Relaxed point defects in Sr7W4O19 (C2/m)

Each is one defect in a periodic cell, named by the atoms that it adds and removes. Nearby atoms may have rearranged, and its site needn't be the most stable one. Unless it was free, the lattice is the bulk crystal's, which may come from another functional.

La in place of one Sr atom (LaO114Sr41W24, charge +1), loosely relaxed in r2SCAN:
180
Lattice="-13.7282 0 -0.0076 -5.3739 8.3953 -10.3389 -5.3739 -8.3953 -10.3389" pbc="T T T"
Sr -14.904 0 -19.772
O -22.004 0 -19.564
W -18.382 -0.001 -18.815
O -10.119 -1.406 -18.5
O -16.958 -1.349 -18.458
O -16.958 1.347 -18.457
O -10.113 1.411 -18.495
W -22.499 0 -17.767
Sr -19.235 -2.798 -17.187
Sr -12.396 -0.002 -17.184
Sr -19.236 2.797 -17.187
O -21.462 -1.367 -17.135
O -14.586 -1.441 -17.114
O -21.459 1.363 -17.131
O -14.586 1.441 -17.112
O -11.922 -2.772 -17.004
O -18.788 -0.001 -17.002
O -11.921 2.777 -17.002
O -16.859 -2.797 -16.253
O -9.994 -0.002 -16.264
O -16.859 2.797 -16.253
Sr -9.503 -2.806 -15.99
Sr -16.366 -0.001 -16.011
Sr -9.502 2.803 -15.991
Sr -13.484 -2.802 -15.02
Sr -20.339 -0.001 -15.027
Sr -13.484 2.801 -15.02
O -19.844 -2.816 -14.767
O -12.987 -0.001 -14.772
O -19.844 2.813 -14.767
O -11.067 -2.803 -14.024
O -17.929 -0.001 -14.025
O -11.067 2.8 -14.024
O -15.265 -4.243 -13.916
O -8.397 -4.154 -13.915
O -15.261 -1.356 -13.92
O -8.397 -1.443 -13.924
O -15.261 1.355 -13.92
O -8.397 1.441 -13.924
O -15.266 4.243 -13.917
O -8.397 4.152 -13.915
Sr -17.45 -2.792 -13.847
Sr -10.61 -0.001 -13.841
Sr -17.451 2.79 -13.847
W -14.218 -5.597 -13.259
W -7.358 -2.793 -13.262
W -14.216 -0.001 -13.263
W -7.357 2.791 -13.263
W -14.218 5.596 -13.259
O -19.764 -4.278 -12.562
O -12.897 -4.147 -12.565
O -12.895 -1.452 -12.567
O -19.758 -1.352 -12.572
O -19.758 1.35 -12.572
O -12.895 1.45 -12.567
O -12.898 4.144 -12.566
O -19.764 4.276 -12.564
W -18.33 -5.585 -12.217
W -11.47 -2.8 -12.211
W -18.331 -0.001 -12.213
W -11.471 2.798 -12.211
W -18.331 5.583 -12.215
O -10.364 -7.024 -11.679
O -17.224 -4.232 -11.675
O -10.368 -4.174 -11.679
O -17.232 -1.376 -11.681
O -10.365 -1.427 -11.682
O -17.233 1.374 -11.68
O -10.365 1.425 -11.682
O -17.221 4.229 -11.681
O -10.369 4.173 -11.679
O -10.362 7.024 -11.678
O -17.26 -6.996 -11.649
O -17.261 6.995 -11.647
O -14.754 -5.602 -11.492
O -7.88 -2.804 -11.494
O -14.752 -0.001 -11.495
O -7.88 2.803 -11.494
O -14.754 5.601 -11.493
Sr -8.115 -5.597 -11.25
Sr -14.945 -2.795 -11.252
Sr -14.946 2.794 -11.252
Sr -8.1 -0.001 -11.247
Sr -8.115 5.594 -11.25
La -5.374 -8.393 -10.338
Sr -12.239 -5.601 -10.342
O -5.375 -5.64 -10.338
O -12.238 -2.797 -10.342
Sr -5.375 -2.789 -10.339
Sr -12.238 -0.001 -10.342
O -5.374 -0.001 -10.339
O -12.239 2.796 -10.342
Sr -5.374 2.789 -10.338
O -19.095 5.625 -10.343
Sr -12.239 5.599 -10.342
Sr -16.363 -5.594 -9.435
Sr -9.532 -2.795 -9.433
Sr -16.377 -0.001 -9.438
Sr -9.532 2.794 -9.433
Sr -16.364 5.594 -9.435
O -9.723 -5.603 -9.192
O -16.596 -2.804 -9.191
O -9.725 0 -9.19
O -16.598 2.805 -9.19
O -9.724 5.601 -9.193
O -14.114 -7.024 -9.006
O -7.216 -6.997 -9.033
O -14.109 -4.174 -9.006
O -7.254 -4.232 -9.009
O -14.112 -1.426 -9.002
O -7.244 -1.375 -9.004
O -14.113 1.426 -9.002
O -7.244 1.374 -9.005
O -14.109 4.173 -9.005
O -7.254 4.229 -9.007
O -14.115 7.024 -9.006
O -7.216 6.992 -9.045
W -6.146 -5.585 -8.467
W -13.006 -2.799 -8.474
W -6.146 -0.001 -8.471
W -13.007 2.798 -8.474
W -6.146 5.583 -8.469
O -4.714 -4.276 -8.123
O -11.579 -4.147 -8.12
O -11.582 -1.452 -8.118
O -4.718 -1.351 -8.112
O -4.719 1.351 -8.112
O -11.582 1.451 -8.118
O -11.58 4.145 -8.119
O -4.713 4.278 -8.116
W -10.259 -5.597 -7.425
W -17.12 -2.793 -7.422
W -10.261 0 -7.422
W -17.12 2.792 -7.421
W -10.259 5.597 -7.426
O -16.081 -4.154 -6.77
O -9.212 -4.243 -6.769
Sr -7.026 -2.791 -6.837
O -16.08 -1.443 -6.761
O -9.216 -1.356 -6.765
Sr -13.867 -0.001 -6.843
O -16.08 1.441 -6.761
O -9.215 1.355 -6.766
Sr -7.026 2.791 -6.837
O -16.079 4.152 -6.768
O -9.211 4.243 -6.769
O -13.41 -2.802 -6.661
O -6.548 0 -6.66
O -13.41 2.801 -6.661
O -4.632 -2.815 -5.917
O -11.49 0 -5.913
O -4.632 2.812 -5.916
Sr -10.994 -2.802 -5.665
Sr -4.138 -0.001 -5.657
Sr -10.993 2.801 -5.665
Sr -14.976 -2.805 -4.695
Sr -8.111 0 -4.674
Sr -14.974 2.804 -4.693
O -7.618 -2.797 -4.432
O -14.481 -0.008 -4.418
O -7.618 2.796 -4.432
O -12.56 -2.77 -3.681
O -5.689 -0.001 -3.683
O -12.555 2.777 -3.682
O -9.891 -1.441 -3.572
O -9.891 1.441 -3.573
O -3.016 1.363 -3.556
Sr -5.242 -2.798 -3.498
O -3.016 -1.367 -3.549
Sr -12.078 0 -3.502
Sr -5.242 2.796 -3.498
W -1.979 0 -2.917
O -14.367 -1.411 -2.174
O -7.519 -1.349 -2.227
O -7.52 1.347 -2.228
O -14.36 1.408 -2.191
W -6.095 -0.001 -1.87
O -2.477 0.01 -1.122
Sr -9.574 0 -0.912
O -6.865 -0.001 -0.004

La in place of one Sr atom (LaO114Sr41W24, charge +2, atomic moments summing to 0.9 μB), loosely relaxed in r2SCAN:
180
Lattice="-13.7282 0 -0.0076 -5.3739 8.3953 -10.3389 -5.3739 -8.3953 -10.3389" pbc="T T T"
Sr -14.89 -0.002 -19.771
O -22.005 0.001 -19.565
W -18.388 -0.002 -18.815
O -10.118 -1.405 -18.501
O -16.958 -1.349 -18.461
O -16.958 1.349 -18.461
O -10.113 1.412 -18.495
W -22.499 0.001 -17.766
Sr -19.244 -2.798 -17.185
Sr -12.395 -0.002 -17.18
Sr -19.245 2.798 -17.185
O -21.461 -1.366 -17.135
O -14.587 -1.441 -17.113
O -21.459 1.363 -17.131
O -14.587 1.441 -17.112
O -11.922 -2.773 -17.003
O -18.785 0.001 -17.002
O -11.921 2.779 -17.001
O -16.861 -2.8 -16.259
O -9.994 -0.001 -16.263
O -16.862 2.8 -16.26
Sr -9.501 -2.807 -15.992
Sr -16.365 -0.001 -16.006
Sr -9.5 2.805 -15.991
Sr -13.487 -2.8 -15.021
Sr -20.34 0 -15.022
Sr -13.486 2.798 -15.02
O -19.844 -2.81 -14.765
O -12.984 -0.001 -14.764
O -19.844 2.808 -14.765
O -11.071 -2.8 -14.023
O -17.93 0 -14.025
O -11.071 2.799 -14.023
O -15.264 -4.242 -13.915
O -8.397 -4.154 -13.913
O -15.26 -1.356 -13.918
O -8.398 -1.442 -13.92
O -15.26 1.356 -13.917
O -8.398 1.442 -13.92
O -15.265 4.243 -13.917
O -8.397 4.152 -13.913
Sr -17.453 -2.789 -13.85
Sr -10.603 -0.001 -13.84
Sr -17.454 2.788 -13.849
W -14.221 -5.597 -13.259
W -7.358 -2.794 -13.262
W -14.219 0 -13.262
W -7.357 2.793 -13.262
W -14.222 5.596 -13.258
O -19.762 -4.278 -12.562
O -12.896 -4.147 -12.56
O -12.895 -1.45 -12.561
O -19.757 -1.353 -12.569
O -19.757 1.352 -12.568
O -12.895 1.45 -12.562
O -12.897 4.146 -12.56
O -19.761 4.277 -12.565
W -18.328 -5.584 -12.218
W -11.462 -2.799 -12.212
W -18.327 -0.001 -12.215
W -11.463 2.797 -12.212
W -18.328 5.583 -12.216
O -17.258 -6.995 -11.65
O -10.361 -7.023 -11.677
O -17.222 -4.23 -11.676
O -10.366 -4.172 -11.678
O -17.23 -1.374 -11.682
O -10.363 -1.426 -11.68
O -17.229 1.373 -11.681
O -10.364 1.426 -11.681
O -17.219 4.228 -11.683
O -10.366 4.171 -11.679
O -10.36 7.024 -11.677
O -17.259 6.994 -11.649
O -14.752 -5.6 -11.49
O -7.879 -2.802 -11.492
O -14.75 -0.001 -11.492
O -7.878 2.802 -11.492
O -14.754 5.601 -11.49
Sr -8.11 -5.595 -11.254
Sr -14.958 -2.794 -11.253
Sr -14.958 2.794 -11.253
Sr -8.109 5.592 -11.253
Sr -8.097 0 -11.249
La -5.373 -8.394 -10.338
Sr -12.24 -5.599 -10.343
O -5.375 -5.64 -10.339
O -12.238 -2.797 -10.342
Sr -5.375 -2.787 -10.338
Sr -12.238 0 -10.342
O -5.374 0 -10.339
Sr -19.1 2.789 -10.347
O -12.238 2.796 -10.342
O -19.096 5.627 -10.343
Sr -12.236 5.597 -10.342
Sr -16.366 -5.593 -9.432
Sr -9.518 -2.793 -9.432
Sr -16.379 0 -9.436
Sr -9.518 2.795 -9.432
Sr -16.368 5.593 -9.432
O -9.723 -5.601 -9.195
O -16.596 -2.801 -9.193
O -9.725 0 -9.192
O -16.598 2.804 -9.193
O -9.723 5.6 -9.195
O -14.115 -7.025 -9.007
O -7.218 -6.996 -9.032
O -14.11 -4.171 -9.006
O -7.255 -4.23 -9.007
O -14.112 -1.426 -9.004
O -7.246 -1.373 -9.003
O -14.113 1.426 -9.005
O -7.245 1.375 -9.003
O -14.11 4.172 -9.006
O -7.255 4.228 -9.006
O -14.116 7.023 -9.008
O -7.217 6.992 -9.042
W -6.148 -5.584 -8.466
W -13.013 -2.798 -8.472
W -6.148 0.001 -8.47
W -13.013 2.798 -8.473
W -6.147 5.583 -8.469
O -4.715 -4.275 -8.123
O -11.579 -4.147 -8.126
O -11.581 -1.451 -8.123
O -4.718 -1.352 -8.116
O -4.719 1.353 -8.116
O -11.581 1.45 -8.123
O -11.58 4.146 -8.125
O -4.714 4.278 -8.116
W -10.254 -5.597 -7.426
W -17.118 -2.794 -7.423
W -10.257 0 -7.423
W -17.118 2.793 -7.422
W -10.255 5.597 -7.426
O -16.08 -4.154 -6.772
O -9.212 -4.242 -6.769
Sr -7.022 -2.788 -6.836
O -16.077 -1.442 -6.764
O -9.216 -1.356 -6.767
Sr -13.873 -0.001 -6.845
O -16.077 1.441 -6.765
O -9.215 1.355 -6.768
Sr -7.021 2.789 -6.835
O -16.078 4.152 -6.77
O -9.211 4.242 -6.77
O -13.405 -2.801 -6.661
O -6.545 0 -6.659
O -13.405 2.799 -6.662
O -4.632 -2.809 -5.919
O -11.492 0 -5.92
O -4.631 2.808 -5.918
Sr -10.991 -2.799 -5.664
Sr -4.135 -0.001 -5.662
Sr -10.989 2.799 -5.664
Sr -14.976 -2.807 -4.693
Sr -8.11 0.001 -4.679
Sr -14.975 2.806 -4.693
O -7.615 -2.8 -4.425
O -14.481 -0.007 -4.42
O -7.615 2.8 -4.426
O -12.557 -2.772 -3.683
O -5.69 -0.002 -3.682
O -12.554 2.779 -3.683
O -9.889 -1.441 -3.572
O -9.888 1.441 -3.573
O -3.016 1.362 -3.555
Sr -5.231 -2.799 -3.499
O -3.016 -1.367 -3.548
Sr -12.08 0 -3.505
Sr -5.232 2.797 -3.499
W -1.977 0 -2.918
O -14.365 -1.411 -2.177
O -7.518 -1.35 -2.223
O -7.518 1.347 -2.225
O -14.358 1.407 -2.191
W -6.088 0.001 -1.87
O -2.473 0.008 -1.121
Sr -9.586 0.001 -0.913
O -6.864 0 -0.003
